Relaxed surfaces of SrFe12O19 (P63/mmc)

Miller indices refer to the conventional cell with roughly a = 5.9 Å, c = 23.1 Å. A slab's termination, or an adsorbate's site, needn't be the most stable one. Unless it was free, the lattice is the bulk crystal's, which may come from another functional.

A (10-10) slab with H added as an adsorbate (48 Fe, 1 H, 76 O and 4 Sr atoms, net moment 83 μB), relaxed in r2SCAN+U with the first 38 atoms held:
129
Lattice="5.9011 0 0 0 23.0408 0 0 0 27.3245" pbc="T T F"
Sr 2.946 5.787 6.85
O 5.9 5.757 6.841
O 1.536 3.642 7.318
O 4.35 3.645 7.315
O 1.639 8.041 7.377
O 4.258 8.039 7.379
Fe 2.946 2.713 8.063
Fe 5.897 4.399 8.064
O 5.9 21.561 8.121
Fe 5.9 7.17 8.234
Fe 2.949 8.909 8.16
O 5.899 12.935 8.213
Fe 5.899 0.413 8.35
O 2.95 21.597 8.332
Fe 5.899 11.039 8.383
O 2.948 12.915 8.415
O 1.62 1.246 8.936
O 4.277 1.247 8.935
O 1.66 10.232 8.978
O 4.238 10.232 8.977
Fe 1.42 20.593 9.045
Fe 4.479 20.593 9.044
O 1.325 5.809 9.062
O 4.579 5.805 9.059
Fe 1.42 13.926 9.127
Fe 4.477 13.926 9.128
Fe 2.949 -0.002 9.665
O 2.95 19.349 9.711
O -0.001 19.489 9.744
O 5.899 3.474 9.776
Fe 2.948 11.521 9.784
O 5.899 15.015 9.831
O 2.948 15.164 9.773
O 2.948 3.554 9.867
Fe 2.951 5.741 9.943
O 2.95 7.999 9.944
O 5.899 8.084 9.957
Fe 2.949 17.262 10.052
Fe 1.466 2.491 10.61
Fe 4.43 2.491 10.61
O 1.548 21.796 10.635
O 4.346 21.795 10.635
O 1.555 12.736 10.727
O 4.349 12.732 10.723
Fe 1.472 9.024 10.754
Fe 4.427 9.025 10.755
O 1.403 17.263 10.996
O 4.503 17.26 10.978
O 2.947 1.187 11.382
O 5.898 1.273 11.497
Sr 0.001 5.752 11.452
O 2.95 10.343 11.461
Fe 5.89 18.619 11.541
Fe 2.941 20.484 11.534
Fe 5.897 22.416 11.536
O 0 10.244 11.599
Fe 0.002 15.898 11.612
O 2.951 5.763 11.75
Fe 0.001 12.138 11.658
Fe 2.957 14.063 11.651
O 1.422 3.448 12.322
O 4.473 3.448 12.322
O 1.451 8.05 12.429
O 4.449 8.054 12.432
O 1.491 19.593 12.407
O 4.389 19.594 12.403
O 1.519 14.975 12.506
O 4.409 14.96 12.493
Fe 5.897 2.473 13.123
O 5.889 17.275 13.134
Fe 2.942 0.671 13.21
Fe 2.948 4.391 13.193
O 2.936 21.816 13.186
Fe 2.951 7.105 13.313
Fe 0.002 8.954 13.275
Fe 2.954 10.889 13.273
O 2.966 12.782 13.306
O 0.012 12.681 13.448
Sr 2.901 17.227 13.447
O 5.889 21.929 13.358
O 1.547 5.738 13.844
O 4.351 5.737 13.846
Fe 1.436 20.62 14.037
Fe 4.43 20.63 14.033
O 1.392 1.288 14.161
O 4.494 1.291 14.159
O 1.409 10.24 14.175
O 4.501 10.246 14.178
Fe 1.526 13.992 14.218
Fe 4.436 13.988 14.208
Fe 5.9 5.806 14.776
O 2.944 3.498 14.904
O 5.875 19.587 14.885
O 0.028 15.019 15.02
O 2.99 14.974 15.017
Fe 5.878 17.157 14.969
O 2.938 19.767 14.986
Fe 5.886 0.05 15.145
O 0.003 7.819 15.119
O 2.954 7.947 15.084
Fe 0.009 11.476 15.116
O 5.897 3.787 15.207
Fe 1.473 2.563 15.717
Fe 4.415 2.567 15.716
Fe 1.536 9.053 15.786
Fe 4.376 9.052 15.786
O 1.368 12.676 15.837
O 1.346 21.863 15.801
O 4.515 21.871 15.798
O 4.588 12.705 15.876
O 1.563 17.342 15.875
O 4.341 17.277 15.995
O 5.893 1.494 16.458
O 0.006 10.053 16.487
Fe 2.977 11.879 16.484
Fe 2.927 20.991 16.57
O 2.957 9.992 16.729
Fe 5.877 20.397 16.65
Fe 0.068 14.045 16.8
Fe 2.956 18.369 16.86
O 2.944 2.16 17.006
Fe 3.083 15.652 16.958
O 1.578 19.829 17.44
O 4.269 19.849 17.444
H 2.947 1.431 17.629
O 1.513 14.833 17.6
O 4.652 14.954 17.691
Sr 0.294 16.91 18.152
O 2.801 17.15 18.244

A (10-10) slab with H added as an adsorbate (48 Fe, 1 H, 76 O and 4 Sr atoms, net moment 83 μB), relaxed in r2SCAN+U with the first 38 atoms held:
129
Lattice="5.9011 0 0 0 23.0408 0 0 0 27.3245" pbc="T T F"
Sr 2.946 5.787 6.85
O 5.9 5.757 6.841
O 1.536 3.642 7.318
O 4.35 3.645 7.315
O 1.639 8.041 7.377
O 4.258 8.039 7.379
Fe 2.946 2.713 8.063
Fe 5.897 4.399 8.064
O 5.9 21.561 8.121
Fe 5.9 7.17 8.234
Fe 2.949 8.909 8.16
O 5.899 12.935 8.213
Fe 5.899 0.413 8.35
O 2.95 21.597 8.332
Fe 5.899 11.039 8.383
O 2.948 12.915 8.415
O 1.62 1.246 8.936
O 4.277 1.247 8.935
O 1.66 10.232 8.978
O 4.238 10.232 8.977
Fe 1.42 20.593 9.045
Fe 4.479 20.593 9.044
O 1.325 5.809 9.062
O 4.579 5.805 9.059
Fe 1.42 13.926 9.127
Fe 4.477 13.926 9.128
Fe 2.949 -0.002 9.665
O 2.95 19.349 9.711
O -0.001 19.489 9.744
O 5.899 3.474 9.776
Fe 2.948 11.521 9.784
O 5.899 15.015 9.831
O 2.948 15.164 9.773
O 2.948 3.554 9.867
Fe 2.951 5.741 9.943
O 2.95 7.999 9.944
O 5.899 8.084 9.957
Fe 2.949 17.262 10.052
Fe 1.46 2.488 10.618
Fe 4.436 2.489 10.618
O 1.549 21.796 10.641
O 4.346 21.796 10.641
O 1.55 12.733 10.727
O 4.35 12.731 10.725
Fe 1.472 9.026 10.759
Fe 4.427 9.027 10.76
O 1.399 17.261 10.979
O 4.502 17.259 10.974
O 2.947 1.181 11.361
Sr 0.002 5.762 11.441
O 5.898 1.285 11.501
O 2.949 10.347 11.465
Fe 5.898 18.624 11.521
Fe 2.945 20.479 11.535
Fe 5.898 22.427 11.543
O 5.9 10.249 11.602
Fe 2.952 14.059 11.648
Fe 0.002 15.897 11.598
Fe 0 12.141 11.669
O 2.948 5.768 11.758
O 1.439 3.457 12.328
O 4.454 3.457 12.327
O 1.449 8.061 12.44
O 4.45 8.062 12.441
O 1.492 19.585 12.391
O 4.398 19.583 12.388
O 1.507 14.97 12.486
O 4.406 14.964 12.478
O 5.895 17.284 13.109
Fe 2.943 0.625 13.157
Fe 5.897 2.558 13.18
Fe 2.947 4.388 13.232
O 2.944 21.773 13.224
Fe 2.949 7.113 13.316
Fe 0 8.966 13.291
Fe 2.951 10.899 13.279
O 2.957 12.793 13.312
Sr 2.949 17.245 13.378
O 5.893 21.874 13.355
O 0.005 12.698 13.463
O 1.553 5.738 13.867
O 4.343 5.737 13.868
O 1.392 1.223 14.095
O 4.493 1.224 14.095
Fe 1.469 20.552 14.068
Fe 4.422 20.554 14.061
O 1.4 10.274 14.188
O 4.504 10.277 14.189
Fe 1.498 14.009 14.208
Fe 4.432 14.006 14.199
Fe 5.898 5.754 14.776
Fe 0.001 17.255 14.932
O 5.894 19.527 14.893
O 2.949 19.606 14.865
Fe 5.888 0.015 15.034
O 2.944 3.502 14.996
O 2.971 15.005 14.963
O 0.011 15.081 14.984
O 5.895 3.649 15.054
O 0 7.828 15.121
O 2.951 7.971 15.085
Fe 0.004 11.527 15.167
Fe 1.52 2.415 15.699
Fe 4.366 2.416 15.699
Fe 1.53 9.076 15.785
Fe 4.374 9.075 15.784
O 1.276 21.77 15.834
O 4.596 21.765 15.84
O 1.346 12.762 15.879
O 4.58 12.778 15.902
O 1.626 17.34 15.863
O 4.291 17.338 15.885
O 5.892 1.401 16.412
Fe 2.937 22.575 16.437
O 0.002 10.079 16.498
Fe 2.962 11.929 16.475
O 2.942 1.426 16.618
Fe 2.977 18.726 16.579
O 2.953 10.037 16.712
Fe 5.886 20.461 16.667
Fe 0.021 14.239 16.811
Fe 3.006 15.835 16.761
O 1.307 19.641 17.446
O 4.585 19.587 17.477
O 1.458 15.097 17.553
O 4.561 15.188 17.606
Sr 0.185 17.299 17.977
O 2.746 17.489 18.212
H 3.222 17.725 19.011

A (10-10) slab (48 Fe, 76 O and 4 Sr atoms, net moment 82 μB), relaxed in r2SCAN+U with the first 38 atoms held:
128
Lattice="5.9011 0 0 0 23.0408 0 0 0 27.3245" pbc="T T F"
Sr 2.946 5.787 6.85
O 5.9 5.757 6.841
O 1.536 3.642 7.318
O 4.35 3.645 7.315
O 1.639 8.041 7.377
O 4.258 8.039 7.379
Fe 2.946 2.713 8.063
Fe 5.897 4.399 8.064
O 5.9 21.561 8.121
Fe 5.9 7.17 8.234
Fe 2.949 8.909 8.16
O 5.899 12.935 8.213
Fe 5.899 0.413 8.35
O 2.95 21.597 8.332
Fe 5.899 11.039 8.383
O 2.948 12.915 8.415
O 1.62 1.246 8.936
O 4.277 1.247 8.935
O 1.66 10.232 8.978
O 4.238 10.232 8.977
Fe 1.42 20.593 9.045
Fe 4.479 20.593 9.044
O 1.325 5.809 9.062
O 4.579 5.805 9.059
Fe 1.42 13.926 9.127
Fe 4.477 13.926 9.128
Fe 2.949 -0.002 9.665
O 2.95 19.349 9.711
O -0.001 19.489 9.744
O 5.899 3.474 9.776
Fe 2.948 11.521 9.784
O 5.899 15.015 9.831
O 2.948 15.164 9.773
O 2.948 3.554 9.867
Fe 2.951 5.741 9.943
O 2.95 7.999 9.944
O 5.899 8.084 9.957
Fe 2.949 17.262 10.052
Fe 1.465 2.488 10.617
Fe 4.435 2.486 10.61
O 1.544 21.799 10.633
O 4.345 21.797 10.635
O 1.554 12.734 10.727
O 4.349 12.728 10.723
Fe 1.472 9.023 10.759
Fe 4.427 9.029 10.755
O 1.402 17.263 10.994
O 4.504 17.258 10.974
O 2.95 1.189 11.374
Sr 0.009 5.759 11.437
O 0.002 1.287 11.504
O 2.948 10.341 11.464
Fe 5.886 18.618 11.541
Fe 2.935 20.481 11.535
Fe 5.894 22.43 11.53
O 0.002 10.241 11.601
Fe 0.001 15.899 11.612
Fe 0.002 12.138 11.661
Fe 2.956 14.061 11.652
O 2.931 5.772 11.751
O 1.445 3.449 12.332
O 4.482 3.47 12.306
O 1.444 8.034 12.433
O 4.443 8.057 12.432
O 1.482 19.593 12.409
O 4.378 19.585 12.405
O 1.517 14.973 12.504
O 4.409 14.959 12.491
O 5.89 17.276 13.131
Fe 2.945 0.655 13.194
Fe 5.899 2.515 13.16
Fe 2.973 4.399 13.164
O 2.926 21.805 13.176
Fe 2.954 7.114 13.321
Fe 0 8.949 13.281
Fe 2.954 10.892 13.277
O 2.965 12.783 13.309
O 5.877 21.93 13.35
Sr 2.891 17.218 13.448
O 0.011 12.681 13.451
O 4.37 5.747 13.822
O 1.57 5.707 13.883
Fe 1.424 20.62 14.041
Fe 4.413 20.62 14.036
O 4.494 1.294 14.107
O 1.406 1.285 14.151
O 1.408 10.236 14.175
O 4.502 10.244 14.18
Fe 1.523 13.999 14.221
Fe 4.436 13.996 14.211
Fe 0.002 5.775 14.767
O 5.863 19.584 14.89
O 3.023 3.544 14.96
O 0.025 15.029 15.016
O 2.988 14.984 15.011
Fe 5.869 17.198 14.968
O 2.918 19.79 15.006
Fe 5.845 0.048 15.103
O 5.862 3.695 15.109
O 0.004 7.806 15.115
O 2.956 7.942 15.087
Fe 0.009 11.482 15.121
Fe 1.558 2.461 15.733
Fe 4.383 2.559 15.725
Fe 4.378 9.05 15.787
Fe 1.535 9.05 15.787
O 1.366 12.683 15.841
O 1.31 21.886 15.784
O 4.496 21.876 15.762
O 4.589 12.711 15.879
O 1.556 17.358 15.872
O 4.321 17.301 15.979
O 5.821 1.556 16.409
O 0.007 10.048 16.486
Fe 2.977 11.884 16.482
Fe 5.861 20.424 16.65
Fe 2.906 21.059 16.59
O 3.08 1.865 16.723
O 2.958 9.994 16.721
Fe 0.067 14.069 16.799
Fe 2.944 18.414 16.844
Fe 3.081 15.691 16.948
O 1.565 19.869 17.436
O 4.249 19.895 17.44
O 1.513 14.86 17.592
O 4.65 14.984 17.679
Sr 0.298 16.93 18.157
O 2.797 17.189 18.229
